Relaxed structures: I4/m Ti5Se4(110) on Fm-3m Ni(100)

2 cells of Ti5Se4(110) on 8 of Ni(100), with [001] along [001]; the film is strained by +1.6% and −0.4% in the plane and −0.2% along its normal. The learned potential PET-MAD placed the film on the substrate, for up to three pairs of terminations. DFT then relaxed up to 6 Å on each side of the interface, with the rest of the substrate held and the rest of the film rigid, and the same atoms of each slab alone.

The interface (56 Ni, 16 Se and 20 Ti atoms), relaxed in r2SCAN+rVV10:
92
Lattice="2.4529 2.4529 0 -9.8118 9.8118 0 0 0 38.4" pbc="T T F"
Ni 0 0 7.397
Ni -2.453 2.453 7.397
Ni 0 2.453 7.397
Ni -4.906 4.906 7.397
Ni -2.453 4.906 7.397
Ni -7.359 7.359 7.397
Ni -4.906 7.359 7.397
Ni -7.359 9.812 7.397
Ni -1.226 1.226 9.132
Ni 1.226 1.226 9.132
Ni -3.679 3.679 9.132
Ni -1.226 3.679 9.132
Ni -6.132 6.132 9.132
Ni -3.679 6.132 9.132
Ni -8.585 8.585 9.132
Ni -6.132 8.585 9.132
Ni 0 0 10.866
Ni -2.453 2.453 10.866
Ni 0 2.453 10.866
Ni -4.906 4.906 10.866
Ni -2.453 4.906 10.866
Ni -7.359 7.359 10.866
Ni -4.906 7.359 10.866
Ni -7.359 9.812 10.866
Ni -1.226 1.226 12.601
Ni 1.226 1.226 12.601
Ni -3.679 3.679 12.601
Ni -1.226 3.679 12.601
Ni -6.132 6.132 12.601
Ni -3.679 6.132 12.601
Ni -8.585 8.585 12.601
Ni -6.132 8.585 12.601
Ni -0.001 0.004 14.332
Ni -0.003 2.456 14.333
Ni -2.444 4.911 14.332
Ni -0.001 4.904 14.33
Ni -7.357 7.36 14.331
Ni -4.91 7.362 14.333
Ni -2.457 7.36 14.331
Ni -7.365 9.802 14.332
Ni 1.216 1.248 16.043
Ni -3.66 3.687 16.028
Ni -3.702 6.142 16.043
Ni -6.142 11.018 16.03
Ni -1.212 3.656 16.085
Ni 1.201 3.692 16.082
Ni -6.144 6.155 16.084
Ni -6.111 8.571 16.086
Ni -4.874 4.885 17.749
Ni -2.432 4.916 17.699
Ni -7.372 9.789 17.708
Ni -7.343 12.235 17.746
Ni -0.012 2.453 17.798
Ni -0.05 4.945 17.843
Ni -7.4 7.406 17.835
Ni -4.905 7.37 17.8
Ti -6.976 10.787 19.745
Se 0.123 1.148 19.843
Ti -3.401 4.564 19.75
Se -3.575 7.272 19.846
Se -0.841 4.572 20.535
Se -6.99 8.233 20.544
Ti 0.833 2.909 21.607
Ti -5.331 6.558 21.609
Ti -2.473 6.172 22.012
Ti -8.592 9.864 22.012
Ti -2.109 3.365 22.451
Ti -5.786 9.502 22.457
Se -0.396 1.673 23.499
Se -4.094 7.786 23.501
Se -1.427 5.132 24.25
Ti -4.022 5.27 24.185
Ti -7.693 11.415 24.184
Se -7.554 8.82 24.252
Se 1.399 2.307 26.571
Ti -2.141 5.856 26.626
Se -4.733 5.986 26.571
Ti -8.273 9.535 26.626
Se -2.057 3.318 27.352
Se -5.737 9.45 27.352
Ti -0.365 1.621 28.356
Ti -4.045 7.754 28.356
Ti -3.674 4.934 28.768
Ti -7.353 11.067 28.768
Ti -0.838 4.552 29.281
Ti -6.97 8.231 29.281
Se 0.84 2.869 30.292
Se -5.292 6.548 30.292
Ti -2.75 6.462 30.724
Ti -8.882 10.141 30.724
Se -2.649 3.907 31.041
Se -6.328 10.04 31.041

The strained slab of I4/m Ti5Se4(110) alone (16 Se and 20 Ti atoms), relaxed in r2SCAN+rVV10:
36
Lattice="2.4529 2.4529 0 -9.8118 9.8118 0 0 0 25.6" pbc="T T F"
Se 0.196 1.068 7.16
Se -3.484 7.2 7.16
Ti -3.383 4.646 7.469
Ti -7.062 10.779 7.469
Se -0.85 4.567 7.911
Se -6.983 8.246 7.911
Ti 0.819 2.897 8.922
Ti -5.313 6.576 8.922
Ti -2.453 6.17 9.424
Ti -8.586 9.849 9.424
Ti -2.065 3.329 9.84
Ti -5.745 9.461 9.84
Se -0.386 1.65 10.842
Se -4.066 7.782 10.842
Ti -3.998 5.261 11.548
Ti -7.677 11.394 11.548
Se -1.4 5.117 11.633
Se -7.533 8.797 11.633
Se 1.408 2.305 13.948
Se -4.725 5.985 13.948
Ti -2.132 5.854 14.003
Ti -8.265 9.533 14.003
Se -2.049 3.316 14.729
Se -5.728 9.448 14.729
Ti -0.357 1.619 15.733
Ti -4.036 7.752 15.733
Ti -3.665 4.933 16.145
Ti -7.345 11.065 16.145
Ti -0.829 4.55 16.658
Ti -6.962 8.229 16.658
Se 0.848 2.867 17.669
Se -5.284 6.547 17.669
Ti -2.741 6.46 18.101
Ti -8.874 10.139 18.101
Se -2.64 3.905 18.418
Se -6.32 10.038 18.418
